Relaxed structures from a DFT study of Co on Al's site at the 1/2⟨110⟩ edge dislocation in Al (Fm-3m)

They can include metastable forms and reference structures, such as a clean host or a free molecule. Learned potentials proposed many of the starting structures, and made any amorphous part.

The defect in the dipole's cell (Al743Co), relaxed in PBEsol with the first 502 atoms held:
744
Lattice="44.2214 0 0 0.0733 27.8419 2.4589 0 0 9.8355" pbc="T T T"
Al 5.705 1.381 0.748
Al 17.616 1.38 0.744
Al 8.663 1.494 0.717
Al 11.652 1.538 0.703
Al 14.649 1.497 0.713
Al 26.454 0.918 0.82
Al 23.516 1.069 0.798
Al 2.763 1.239 0.775
Al 20.571 1.227 0.774
Al 23.913 7.932 0.781
Al 21.132 8.079 0.795
Al 18.395 8.247 0.841
Al 4.997 8.258 0.827
Al 7.69 8.405 0.917
Al 15.707 8.394 0.939
Al 10.361 8.413 1.019
Al 13.035 8.398 1.031
Al 7.086 3.719 1.524
Al 16.238 3.718 1.517
Al 10.112 3.793 1.476
Al 13.195 3.79 1.47
Al 25.085 3.265 1.61
Al 22.164 3.411 1.589
Al 4.118 3.578 1.564
Al 19.221 3.568 1.561
Al 25.406 10.202 1.598
Al 22.637 10.352 1.61
Al 3.505 10.539 1.625
Al 19.889 10.521 1.634
Al 28.343 17.11 1.567
Al 25.61 17.272 1.602
Al 22.864 17.443 1.628
Al 0.529 17.454 1.637
Al 3.306 17.599 1.646
Al 20.097 17.596 1.641
Al 6.101 17.719 1.649
Al 17.312 17.719 1.646
Al 8.904 17.8 1.65
Al 11.71 17.828 1.65
Al 14.514 17.8 1.649
Al 6.241 10.697 1.658
Al 17.155 10.689 1.668
Al 8.977 10.79 1.696
Al 11.7 10.8 1.716
Al 14.421 10.78 1.704
Al 11.655 6.036 2.095
Al 8.524 6.027 2.199
Al 14.783 6.018 2.173
Al 32.456 19.421 2.204
Al 35.13 19.397 2.23
Al 5.454 5.922 2.335
Al 17.883 5.912 2.322
Al 29.784 19.413 2.287
Al 37.802 19.424 2.337
Al 23.745 5.62 2.411
Al 20.845 5.761 2.386
Al 24.095 12.63 2.425
Al 21.346 12.799 2.448
Al 27.1 19.546 2.389
Al 40.5 19.578 2.42
Al 24.37 19.717 2.442
Al 1.468 26.739 2.443
Al 22.008 26.727 2.445
Al 4.394 26.88 2.424
Al 19.069 26.879 2.423
Al 7.321 27.003 2.404
Al 16.133 27.007 2.401
Al 4.802 12.976 2.467
Al 18.598 12.964 2.473
Al 7.563 13.094 2.491
Al 10.326 13.146 2.512
Al 13.083 13.143 2.515
Al 15.841 13.085 2.497
Al 43.249 19.729 2.456
Al 1.818 19.867 2.466
Al 21.592 19.866 2.459
Al 4.633 19.992 2.464
Al 18.784 19.995 2.46
Al 7.463 20.091 2.46
Al 10.297 20.148 2.455
Al 13.13 20.15 2.454
Al 15.961 20.096 2.456
Al 27.911 26.417 2.5
Al 24.955 26.569 2.469
Al 22.045 1.147 3.245
Al 4.233 1.311 3.221
Al 19.095 1.305 3.219
Al 7.181 1.444 3.191
Al 16.135 1.446 3.186
Al 10.153 1.526 3.166
Al 13.155 1.528 3.164
Al 22.517 8.003 3.244
Al 25.527 14.91 3.235
Al 24.986 0.992 3.268
Al 19.757 8.16 3.271
Al 6.349 8.34 3.325
Al 17.047 8.333 3.343
Al 22.78 15.08 3.26
Al 20.027 15.244 3.281
Al 3.373 15.255 3.282
Al 6.145 15.385 3.292
Al 17.263 15.379 3.293
Al 8.927 15.467 3.3
Al 11.709 15.494 3.305
Al 14.488 15.464 3.302
Al 26.151 21.96 3.344
Al 41.551 21.98 3.324
Al 0.233 22.114 3.297
Al 23.22 22.108 3.301
Al 3.112 22.243 3.283
Al 20.329 22.245 3.282
Al 5.983 22.359 3.272
Al 8.851 22.444 3.263
Al 14.583 22.448 3.261
Al 17.453 22.364 3.269
Al 11.717 22.477 3.258
Al 9.027 8.428 3.433
Al 38.572 21.845 3.403
Al 11.697 8.394 3.499
Al 14.37 8.41 3.452
Al 29.195 21.825 3.464
Al 32.335 21.783 3.596
Al 35.453 21.777 3.557
Al 11.652 3.796 3.923
Al 20.697 3.488 4.035
Al 17.735 3.647 4
Al 5.596 3.651 4.005
Al 8.59 3.769 3.958
Al 14.726 3.768 3.95
Al 29.711 17.058 4.007
Al 26.977 17.185 4.044
Al 23.627 3.337 4.059
Al 24.019 10.274 4.062
Al 21.261 10.434 4.079
Al 4.874 10.62 4.099
Al 18.521 10.609 4.109
Al 15.787 10.747 4.146
Al 7.609 10.757 4.136
Al 24.239 17.359 4.075
Al 43.371 17.377 4.088
Al 1.915 17.529 4.102
Al 21.483 17.522 4.095
Al 4.702 17.663 4.107
Al 18.706 17.662 4.103
Al 7.502 17.765 4.108
Al 10.307 17.821 4.109
Al 13.113 17.821 4.108
Al 15.914 17.766 4.107
Al 39.931 24.183 4.148
Al 24.828 24.307 4.126
Al 42.873 24.327 4.119
Al 1.567 24.467 4.101
Al 21.895 24.46 4.102
Al 4.472 24.598 4.084
Al 18.979 24.6 4.082
Al 7.372 24.71 4.068
Al 16.072 24.715 4.065
Al 10.271 24.779 4.057
Al 13.17 24.782 4.056
Al 10.341 10.801 4.169
Al 13.059 10.794 4.173
Al 30.812 24.04 4.214
Al 33.891 24.019 4.233
Al 27.795 24.149 4.164
Al 36.945 24.056 4.194
Al 10.096 6.039 4.586
Al 13.213 6.032 4.57
Al 6.968 5.985 4.738
Al 16.353 5.978 4.715
Al 31.12 19.407 4.694
Al 33.794 19.418 4.661
Al 36.464 19.389 4.739
Al 19.376 5.836 4.822
Al 3.973 5.853 4.828
Al 28.445 19.463 4.802
Al 39.144 19.496 4.844
Al 11.724 27.094 4.846
Al 25.187 5.554 4.878
Al 22.299 5.689 4.859
Al 25.473 12.552 4.875
Al 22.72 12.714 4.894
Al 3.424 12.899 4.914
Al 19.973 12.884 4.919
Al 6.181 13.042 4.938
Al 17.221 13.032 4.944
Al 25.742 19.634 4.881
Al 41.868 19.656 4.902
Al 0.419 19.799 4.922
Al 22.986 19.793 4.912
Al 3.223 19.931 4.925
Al 20.191 19.933 4.919
Al 6.047 20.046 4.921
Al 17.374 20.05 4.917
Al 8.88 20.126 4.916
Al 14.546 20.129 4.914
Al 11.713 20.156 4.913
Al 26.432 26.49 4.943
Al 23.481 26.648 4.915
Al 44.226 26.667 4.911
Al 2.931 26.811 4.892
Al 20.538 26.804 4.893
Al 5.857 26.946 4.872
Al 17.601 26.947 4.871
Al 8.787 27.05 4.854
Al 14.664 27.054 4.852
Al 8.945 13.128 4.961
Al 14.462 13.121 4.967
Al 11.705 13.151 4.976
Al 29.393 26.355 4.975
Al 8.663 1.494 5.635
Al 11.652 1.538 5.621
Al 14.649 1.497 5.631
Al 26.454 0.919 5.738
Al 23.516 1.069 5.716
Al 2.763 1.239 5.692
Al 20.571 1.227 5.692
Al 5.705 1.381 5.666
Al 17.616 1.38 5.662
Al 23.913 7.932 5.698
Al 21.132 8.079 5.712
Al 4.997 8.258 5.745
Al 26.903 14.833 5.681
Al 24.154 14.994 5.707
Al 1.99 15.178 5.734
Al 21.405 15.164 5.73
Al 4.758 15.325 5.746
Al 18.647 15.317 5.747
Al 1.674 22.179 5.749
Al 21.772 22.178 5.749
Al 4.548 22.304 5.736
Al 18.89 22.308 5.734
Al 7.418 22.407 5.726
Al 16.018 22.412 5.723
Al 10.284 22.468 5.719
Al 13.15 22.47 5.718
Al 18.395 8.247 5.759
Al 7.69 8.405 5.835
Al 7.536 15.433 5.756
Al 15.876 15.428 5.757
Al 10.318 15.488 5.762
Al 13.099 15.486 5.763
Al 27.652 21.885 5.85
Al 40.076 21.911 5.812
Al 24.678 22.036 5.776
Al 43.008 22.048 5.767
Al 10.361 8.413 5.937
Al 13.035 8.397 5.948
Al 15.707 8.394 5.856
Al 37.025 21.797 5.938
Al 30.769 21.792 6.005
Al 33.892 21.778 6.059
Al 7.086 3.719 6.442
Al 16.238 3.718 6.435
Al 10.112 3.792 6.393
Al 13.195 3.789 6.388
Al 25.085 3.265 6.528
Al 22.164 3.411 6.507
Al 4.118 3.578 6.481
Al 19.221 3.568 6.479
Al 25.406 10.202 6.516
Al 22.637 10.352 6.528
Al 3.505 10.539 6.543
Al 28.343 17.11 6.485
Al 25.61 17.272 6.52
Al 22.864 17.443 6.545
Al 20.435 24.532 6.55
Al 5.922 24.658 6.534
Al 17.525 24.662 6.532
Al 8.822 24.752 6.52
Al 11.72 24.79 6.514
Al 14.621 24.756 6.518
Al 19.889 10.521 6.552
Al 6.241 10.697 6.576
Al 17.155 10.689 6.586
Al 8.977 10.79 6.614
Al 11.7 10.8 6.634
Al 14.421 10.78 6.622
Al 0.529 17.454 6.555
Al 3.306 17.599 6.564
Al 20.097 17.596 6.559
Al 6.101 17.719 6.567
Al 17.312 17.719 6.564
Al 8.904 17.8 6.567
Al 11.71 17.828 6.567
Al 14.514 17.8 6.566
Al 29.296 24.082 6.648
Al 38.444 24.113 6.628
Al 26.307 24.227 6.601
Al 41.407 24.255 6.591
Al 0.112 24.398 6.568
Al 23.359 24.385 6.572
Al 3.02 24.534 6.551
Al 32.348 24.023 6.691
Al 35.428 24.026 6.677
Al 11.655 6.036 7.013
Al 8.525 6.027 7.116
Al 14.782 6.018 7.09
Al 32.456 19.421 7.122
Al 35.13 19.397 7.148
Al 17.883 5.912 7.24
Al 29.784 19.413 7.205
Al 23.745 5.62 7.328
Al 20.845 5.761 7.304
Al 5.454 5.922 7.253
Al 24.095 12.63 7.343
Al 37.801 19.424 7.254
Al 27.1 19.546 7.307
Al 40.499 19.578 7.338
Al 4.394 26.88 7.342
Al 19.069 26.879 7.341
Al 7.321 27.003 7.321
Al 16.133 27.007 7.319
Al 10.255 27.081 7.307
Al 13.195 27.084 7.307
Al 21.346 12.799 7.365
Al 4.802 12.976 7.385
Al 18.598 12.964 7.391
Al 7.563 13.094 7.408
Al 10.326 13.146 7.43
Al 13.083 13.143 7.433
Al 15.841 13.085 7.415
Al 24.37 19.717 7.36
Al 43.249 19.729 7.374
Al 1.818 19.867 7.383
Al 21.592 19.866 7.376
Al 4.633 19.992 7.382
Al 18.784 19.995 7.377
Al 7.463 20.091 7.377
Al 10.297 20.148 7.373
Al 13.13 20.15 7.372
Al 15.961 20.096 7.374
Al 27.911 26.417 7.418
Al 24.955 26.569 7.387
Al 1.468 26.739 7.361
Al 22.008 26.727 7.363
Al 4.233 1.311 8.139
Al 19.095 1.305 8.136
Al 7.181 1.444 8.108
Al 16.135 1.446 8.104
Al 10.153 1.526 8.083
Al 13.154 1.528 8.081
Al 24.986 0.992 8.185
Al 22.045 1.147 8.163
Al 22.518 8.003 8.161
Al 19.757 8.159 8.188
Al 6.349 8.34 8.242
Al 25.527 14.91 8.153
Al 22.78 15.08 8.178
Al 20.027 15.244 8.198
Al 3.373 15.255 8.199
Al 6.145 15.385 8.21
Al 17.263 15.379 8.211
Al 8.927 15.467 8.218
Al 11.709 15.494 8.223
Al 14.488 15.464 8.22
Al 41.551 21.98 8.242
Al 0.233 22.114 8.215
Al 23.22 22.108 8.219
Al 3.112 22.243 8.201
Al 20.329 22.245 8.2
Al 5.983 22.359 8.19
Al 8.851 22.444 8.18
Al 14.583 22.448 8.178
Al 17.453 22.364 8.187
Al 11.717 22.477 8.176
Al 17.047 8.334 8.26
Al 38.571 21.845 8.321
Al 26.151 21.96 8.262
Al 9.026 8.428 8.35
Al 11.697 8.394 8.416
Al 14.37 8.41 8.369
Al 29.195 21.825 8.382
Al 32.335 21.783 8.514
Al 35.454 21.777 8.475
Al 11.652 3.796 8.841
Al 17.735 3.647 8.917
Al 5.597 3.651 8.922
Al 8.59 3.769 8.875
Al 14.726 3.768 8.867
Al 29.711 17.058 8.924
Al 23.627 3.337 8.976
Al 20.697 3.488 8.953
Al 24.019 10.274 8.979
Al 21.261 10.434 8.996
Al 4.874 10.62 9.017
Al 18.522 10.609 9.026
Al 26.977 17.185 8.961
Al 24.239 17.359 8.993
Al 43.371 17.377 9.005
Al 1.915 17.529 9.019
Al 21.483 17.522 9.012
Al 4.702 17.663 9.024
Al 18.706 17.662 9.021
Al 7.502 17.765 9.025
Al 10.307 17.821 9.026
Al 13.113 17.821 9.025
Al 15.914 17.766 9.024
Al 24.828 24.307 9.044
Al 42.874 24.327 9.037
Al 1.567 24.467 9.018
Al 21.895 24.46 9.019
Al 4.472 24.598 9.001
Al 18.979 24.6 8.999
Al 7.372 24.71 8.985
Al 16.072 24.715 8.983
Al 10.271 24.779 8.975
Al 13.17 24.782 8.974
Al 15.787 10.747 9.063
Al 7.609 10.757 9.053
Al 10.341 10.801 9.086
Al 13.059 10.794 9.09
Al 30.812 24.04 9.132
Al 27.795 24.149 9.081
Al 36.945 24.057 9.111
Al 39.931 24.182 9.066
Al 33.891 24.019 9.151
Al 10.095 6.039 9.503
Al 13.213 6.032 9.488
Al 16.352 5.978 9.631
Al 31.12 19.407 9.612
Al 33.794 19.418 9.578
Al 19.376 5.836 9.739
Al 3.973 5.853 9.745
Al 6.968 5.985 9.654
Al 36.464 19.389 9.656
Al 28.445 19.463 9.719
Al 25.187 5.554 9.795
Al 22.299 5.689 9.777
Al 25.473 12.552 9.792
Al 22.72 12.714 9.812
Al 3.424 12.899 9.832
Al 19.973 12.884 9.837
Al 39.145 19.496 9.761
Al 25.742 19.634 9.798
Al 41.868 19.656 9.819
Al 0.419 19.799 9.839
Al 22.986 19.793 9.829
Al 3.223 19.932 9.842
Al 20.191 19.933 9.836
Al 6.047 20.046 9.838
Al 17.374 20.05 9.834
Al 8.88 20.126 9.833
Al 14.546 20.129 9.831
Al 11.713 20.156 9.83
Al 23.481 26.648 9.833
Al 44.226 26.667 9.828
Al 2.931 26.811 9.81
Al 20.538 26.804 9.81
Al 5.857 26.946 9.79
Al 17.601 26.948 9.788
Al 8.787 27.05 9.771
Al 11.724 27.094 9.764
Al 14.664 27.054 9.77
Al 6.181 13.042 9.855
Al 17.221 13.032 9.861
Al 8.945 13.128 9.878
Al 14.462 13.122 9.884
Al 11.705 13.151 9.893
Al 29.393 26.355 9.893
Al 26.432 26.49 9.86
Al 26.903 14.833 10.599
Al 24.154 14.994 10.624
Al 21.405 15.164 10.648
Al 7.418 22.407 10.643
Al 16.018 22.412 10.64
Al 10.284 22.468 10.636
Al 13.15 22.47 10.635
Al 1.99 15.178 10.651
Al 4.758 15.325 10.664
Al 18.647 15.317 10.664
Al 7.536 15.433 10.673
Al 15.876 15.428 10.674
Al 10.318 15.488 10.68
Al 13.099 15.486 10.681
Al 40.076 21.911 10.729
Al 24.677 22.036 10.693
Al 43.008 22.048 10.684
Al 1.674 22.179 10.666
Al 21.772 22.178 10.667
Al 4.548 22.304 10.654
Al 18.89 22.308 10.651
Al 27.652 21.885 10.767
Al 30.769 21.792 10.922
Al 37.025 21.797 10.855
Al 33.892 21.778 10.976
Al 17.525 24.662 11.449
Al 8.822 24.751 11.437
Al 11.72 24.79 11.431
Al 14.621 24.756 11.435
Al 38.444 24.113 11.545
Al 26.307 24.227 11.519
Al 41.407 24.255 11.508
Al 0.112 24.398 11.485
Al 23.359 24.385 11.489
Al 3.02 24.534 11.468
Al 20.435 24.532 11.468
Al 5.922 24.658 11.452
Al 32.348 24.023 11.608
Al 35.428 24.026 11.594
Al 29.296 24.082 11.565
Al 10.255 27.081 12.225
Al 13.195 27.084 12.224
Al 29.397 0.799 0.84
Al 38.193 0.838 0.836
Al 41.117 0.964 0.816
Al 44.047 1.098 0.795
Al 29.565 7.707 0.783
Al 32.421 7.668 0.798
Al 26.731 7.804 0.783
Al 40.837 7.841 0.784
Al 43.675 7.963 0.773
Al 2.247 8.104 0.788
Al 32.337 0.739 0.854
Al 35.274 0.752 0.851
Al 35.27 7.671 0.872
Al 37.996 7.729 0.859
Al 31.078 17.028 1.534
Al 33.796 17.012 1.528
Al 33.809 3.046 1.648
Al 27.998 3.14 1.628
Al 30.907 3.061 1.639
Al 36.695 3.118 1.644
Al 39.581 3.193 1.627
Al 42.49 3.307 1.603
Al 1.184 3.436 1.588
Al 36.604 9.936 1.647
Al 30.998 10.004 1.591
Al 33.785 9.994 1.585
Al 28.199 10.079 1.595
Al 39.415 10.115 1.587
Al 42.193 10.229 1.595
Al 0.747 10.376 1.606
Al 36.522 17.029 1.553
Al 39.258 17.133 1.589
Al 41.995 17.296 1.618
Al 29.508 5.395 2.433
Al 32.402 5.361 2.446
Al 26.631 5.493 2.426
Al 40.929 5.543 2.426
Al 43.831 5.653 2.405
Al 2.507 5.785 2.388
Al 32.409 12.322 2.399
Al 35.193 12.29 2.402
Al 29.631 12.372 2.403
Al 37.963 12.354 2.409
Al 26.857 12.48 2.41
Al 40.741 12.502 2.418
Al 43.506 12.652 2.429
Al 2.045 12.817 2.445
Al 35.283 5.437 2.468
Al 38.035 5.507 2.463
Al 30.883 26.312 2.529
Al 33.882 26.284 2.536
Al 36.864 26.337 2.519
Al 39.816 26.457 2.489
Al 42.756 26.598 2.463
Al 1.295 1.167 3.244
Al 30.99 7.678 3.245
Al 33.901 7.662 3.246
Al 28.149 7.752 3.242
Al 39.36 7.777 3.236
Al 25.32 7.866 3.239
Al 42.259 7.899 3.233
Al 0.852 8.033 3.237
Al 31.043 14.684 3.192
Al 33.803 14.654 3.185
Al 36.558 14.671 3.203
Al 28.281 14.767 3.212
Al 39.316 14.78 3.224
Al 42.075 14.933 3.249
Al 33.809 0.733 3.311
Al 30.863 0.754 3.304
Al 36.735 0.801 3.3
Al 27.924 0.853 3.29
Al 39.653 0.896 3.282
Al 42.587 1.024 3.26
Co 36.631 7.693 3.253
Al 3.628 8.178 3.261
Al 0.611 15.097 3.267
Al 2.647 3.507 4.035
Al 35.25 9.911 4.024
Al 32.429 9.973 4.044
Al 37.961 9.979 4.025
Al 40.77 10.148 4.046
Al 32.44 17.013 3.986
Al 35.158 17.012 3.995
Al 37.888 17.067 4.029
Al 32.354 3.035 4.098
Al 29.454 3.093 4.093
Al 35.256 3.084 4.096
Al 26.543 3.2 4.079
Al 38.137 3.16 4.085
Al 41.044 3.236 4.068
Al 43.945 3.37 4.054
Al 29.604 10.037 4.055
Al 26.804 10.136 4.054
Al 43.577 10.302 4.061
Al 2.125 10.457 4.072
Al 40.623 17.21 4.065
Al 36.663 5.467 4.841
Al 33.785 5.335 4.905
Al 28.068 5.441 4.89
Al 30.939 5.365 4.899
Al 39.547 5.464 4.891
Al 42.396 5.592 4.874
Al 1.057 5.72 4.857
Al 31.022 12.335 4.858
Al 33.805 12.303 4.852
Al 36.579 12.31 4.852
Al 28.242 12.421 4.864
Al 39.352 12.43 4.866
Al 42.125 12.571 4.88
Al 0.667 12.736 4.894
Al 41.287 26.527 4.933
Al 32.381 26.287 4.994
Al 35.381 26.298 4.989
Al 38.34 26.389 4.963
Al 35.266 7.677 5.624
Al 37.994 7.736 5.612
Al 32.424 14.658 5.642
Al 35.18 14.659 5.648
Al 38.197 0.834 5.746
Al 41.122 0.957 5.729
Al 44.049 1.096 5.712
Al 29.565 7.711 5.705
Al 32.419 7.659 5.697
Al 26.731 7.805 5.698
Al 40.838 7.832 5.683
Al 43.674 7.966 5.694
Al 2.247 8.104 5.703
Al 29.664 14.715 5.658
Al 37.936 14.721 5.671
Al 40.696 14.847 5.694
Al 43.451 15.012 5.717
Al 32.334 0.733 5.767
Al 35.271 0.75 5.762
Al 29.395 0.797 5.758
Al 33.797 17.007 6.444
Al 27.999 3.141 6.544
Al 36.696 3.091 6.543
Al 39.592 3.178 6.54
Al 42.493 3.3 6.522
Al 1.183 3.437 6.503
Al 31.011 10 6.504
Al 33.826 9.972 6.494
Al 36.604 10.025 6.54
Al 28.199 10.082 6.513
Al 39.379 10.093 6.494
Al 42.181 10.224 6.506
Al 0.747 10.38 6.524
Al 31.078 17.027 6.451
Al 36.522 17.025 6.469
Al 39.256 17.13 6.505
Al 41.995 17.294 6.536
Al 33.804 3.034 6.562
Al 30.905 3.055 6.557
Al 35.237 5.375 7.323
Al 38.09 5.442 7.314
Al 26.628 5.493 7.343
Al 40.962 5.53 7.345
Al 43.835 5.654 7.325
Al 2.51 5.785 7.304
Al 32.411 12.315 7.314
Al 35.188 12.324 7.316
Al 29.63 12.37 7.32
Al 37.968 12.384 7.323
Al 26.857 12.48 7.328
Al 40.741 12.497 7.332
Al 43.509 12.651 7.346
Al 32.371 5.347 7.366
Al 29.504 5.396 7.354
Al 2.045 12.818 7.363
Al 30.882 26.311 7.447
Al 36.864 26.335 7.435
Al 39.819 26.453 7.405
Al 42.757 26.596 7.379
Al 33.88 26.281 7.454
Al 42.275 7.899 8.15
Al 31.044 14.681 8.108
Al 33.8 14.66 8.101
Al 36.557 14.683 8.121
Al 28.283 14.765 8.128
Al 39.318 14.784 8.141
Al 33.803 0.729 8.23
Al 30.867 0.757 8.225
Al 36.735 0.788 8.216
Al 27.927 0.854 8.208
Al 39.66 0.891 8.202
Al 42.582 1.027 8.181
Al 1.292 1.168 8.162
Al 30.976 7.68 8.164
Al 33.816 7.661 8.166
Al 36.631 7.698 8.159
Al 28.141 7.752 8.16
Al 39.445 7.782 8.152
Al 25.319 7.866 8.156
Al 0.86 8.033 8.155
Al 3.629 8.178 8.179
Al 42.073 14.93 8.165
Al 0.608 15.096 8.184
Al 32.439 17.017 8.903
Al 35.158 17.01 8.913
Al 37.889 17.067 8.947
Al 32.357 3.042 9.021
Al 29.452 3.095 9.011
Al 35.249 3.052 9.016
Al 38.143 3.127 9.004
Al 26.543 3.2 8.996
Al 41.037 3.244 8.991
Al 43.947 3.371 8.972
Al 2.646 3.507 8.953
Al 29.598 10.037 8.97
Al 32.399 9.988 8.962
Al 35.206 9.978 9.001
Al 37.999 10.039 9
Al 26.8 10.136 8.973
Al 40.798 10.163 8.963
Al 43.583 10.302 8.975
Al 2.128 10.457 8.991
Al 40.624 17.213 8.981
Al 28.067 5.438 9.807
Al 30.951 5.37 9.823
Al 33.83 5.358 9.835
Al 36.663 5.38 9.779
Al 39.497 5.486 9.819
Al 42.384 5.596 9.797
Al 1.059 5.718 9.774
Al 31.019 12.341 9.775
Al 33.8 12.316 9.771
Al 36.578 12.339 9.788
Al 28.242 12.42 9.783
Al 39.354 12.438 9.785
Al 42.126 12.575 9.798
Al 0.666 12.735 9.814
Al 32.378 26.285 9.912
Al 35.378 26.301 9.907
Al 38.343 26.391 9.88
Al 41.289 26.524 9.85
Al 29.663 14.716 10.577
Al 32.422 14.664 10.562
Al 35.178 14.665 10.572
Al 37.938 14.726 10.593
Al 40.697 14.852 10.614
Al 43.452 15.014 10.635
